Relaxed crystal structures

SiAs (C2/m), relaxed in HSE06+D3:
{"group": "C2/m", "cell": {"a": 15.473, "b": 3.642, "c": 9.308, "beta": 104.32}, "sites": [["Si", "4i", 0.0674, 0, 0.0895], ["Si", "4i", 0.2591, 0, 0.7093], ["Si", "4i", 0.3698, 0, 0.5818], ["As", "4i", 0.0346, 0, 0.3271], ["As", "4i", 0.3409, 0, 0.3213], ["As", "4i", 0.3449, 0, 0.9572]]}

SiAs2 (Pbam), relaxed in HSE06+D3:
{"group": "Pbam", "cell": {"a": 14.407, "b": 9.762, "c": 3.631}, "sites": [["Si", "4g", 0.2362, 0.6992, 0], ["Si", "4h", 0.3619, 0.916, 0.5], ["As", "4h", 0.2068, 0.8483, 0.5], ["As", "4g", 0.3978, 0.0602, 0], ["As", "4g", 0.3885, 0.5962, 0], ["As", "4h", 0.4636, 0.7258, 0.5]]}

AlSiAsSe (P-3m1), relaxed in HSE06+D3:
{"group": "P-3m1", "cell": {"a": 3.664, "c": 15.56}, "sites": [["Se", "2d", "1/3", "2/3", 0.1027], ["Al", "2d", "2/3", "1/3", 0.177], ["Si", "2d", "2/3", "1/3", 0.3326], ["As", "2d", "1/3", "2/3", 0.4019]]}

BeSiAsI (P-3m1), relaxed in HSE06+D3:
{"group": "P-3m1", "cell": {"a": 3.693, "c": 15.524}, "sites": [["I", "2d", "1/3", "2/3", 0.115], ["Be", "2d", "2/3", "1/3", 0.1944], ["Si", "2d", "2/3", "1/3", 0.3329], ["As", "2d", "1/3", "2/3", 0.4021]]}

Si3As2I3 (P-3), relaxed in HSE06+D3:
{"group": "P-3", "cell": {"a": 7.236, "c": 22.432}, "sites": [["Si", "2c", 0, 0, 0.0514], ["Si", "6g", 0.4988, 0.0003, 0.0514], ["As", "2d", "2/3", "1/3", 0.0997], ["As", "6g", 0.1687, 0.3334, 0.0993], ["I", "6g", 0.9876, 0.3357, 0.2552], ["Si", "2d", "2/3", "1/3", 0.2881], ["Si", "2d", "2/3", "1/3", 0.3917], ["I", "6g", 0.3413, 0.326, 0.4231]]}

TlGaSi3As4 (C2/m), relaxed in r2SCAN+rVV10:
{"group": "C2/m", "cell": {"a": 12.955, "b": 7.462, "c": 9.717, "beta": 103.2}, "sites": [["Tl", "4i", 0.3375, 0, 0.5], ["Ga", "4i", 0.2674, 0, 0.1153], ["Si", "4i", 0.2265, 0, 0.8664], ["Si", "8j", 0.022, 0.2479, 0.1248], ["As", "8j", 0.2049, 0.2517, 0.2358], ["As", "4i", 0.4567, 0, 0.2253], ["As", "4i", 0.9604, 0, 0.2434]]}

TlSi3As3 (Pbam), relaxed in r2SCAN+rVV10:
{"group": "Pbam", "cell": {"a": 10.05, "b": 18.679, "c": 3.653}, "sites": [["Tl", "4h", 0.6819, 0.1979, 0.5], ["Si", "4g", 0.0925, 0.0374, 0], ["Si", "4h", 0.3879, 0.0153, 0.5], ["Si", "4h", 0.3245, 0.1357, 0.5], ["As", "4g", 0.2808, 0.9578, 0], ["As", "4g", 0.3954, 0.2046, 0], ["As", "4h", 0.085, 0.1185, 0.5]]}

TlAlSi2As4 (Ima2), relaxed in r2SCAN+rVV10:
{"group": "Ima2", "cell": {"a": 13.92, "b": 5.758, "c": 10.991}, "sites": [["Tl", "4b", 0.25, 0.6868, 0.125], ["Al", "4a", 0, 0, -0.0107], ["Si", "4a", 0, 0, 0.2608], ["Si", "4a", 0, 0, 0.7208], ["As", "8c", 0.1028, 0.2235, 0.1292], ["As", "8c", 0.1036, 0.7738, 0.8511]]}

TlAlSi2As4 (C2/m), relaxed in r2SCAN+rVV10:
{"group": "C2/m", "cell": {"a": 17.861, "b": 3.717, "c": 14.177, "beta": 117.75}, "sites": [["Tl", "4i", 0.4505, 0, 0.6957], ["Al", "4i", 0.2532, 0, 0.6991], ["Si", "4i", 0.6793, 0, 0.8547], ["Si", "4i", 0.8275, 0, 0.9338], ["As", "4i", 0.129, 0, 0.7354], ["As", "4i", 0.3973, 0, 0.0459], ["As", "4i", 0.8505, 0, 0.7846], ["As", "4i", 0.2045, 0, 0.5027]]}

TlAlSi2As4 (Ima2), relaxed in HSE06+D3:
{"group": "Ima2", "cell": {"a": 13.563, "b": 5.692, "c": 10.784}, "sites": [["Tl", "4b", 0.25, 0.6828, 0.125], ["Al", "4a", 0, 0, 0.9969], ["Si", "4a", 0, 0, 0.2699], ["Si", "4a", 0, 0, 0.7279], ["As", "8c", 0.1064, 0.2233, 0.1366], ["As", "8c", 0.1072, 0.7728, 0.8593]]}

Si3As2I3 (P312), relaxed in HSE06+D3:
{"group": "P312", "cell": {"a": 7.212, "c": 22.558}, "sites": [["Si", "2g", 0, 0, 0.0517], ["Si", "6l", 0.4991, 0.001, 0.0517], ["As", "2i", "2/3", "1/3", 0.1005], ["As", "6l", 0.1689, 0.3336, 0.0997], ["I", "6l", 0.9869, 0.3324, 0.2547], ["Si", "2i", "2/3", "1/3", 0.2876], ["Si", "2i", "2/3", "1/3", 0.3906], ["I", "6l", 0.3433, 0.3335, 0.4213]]}
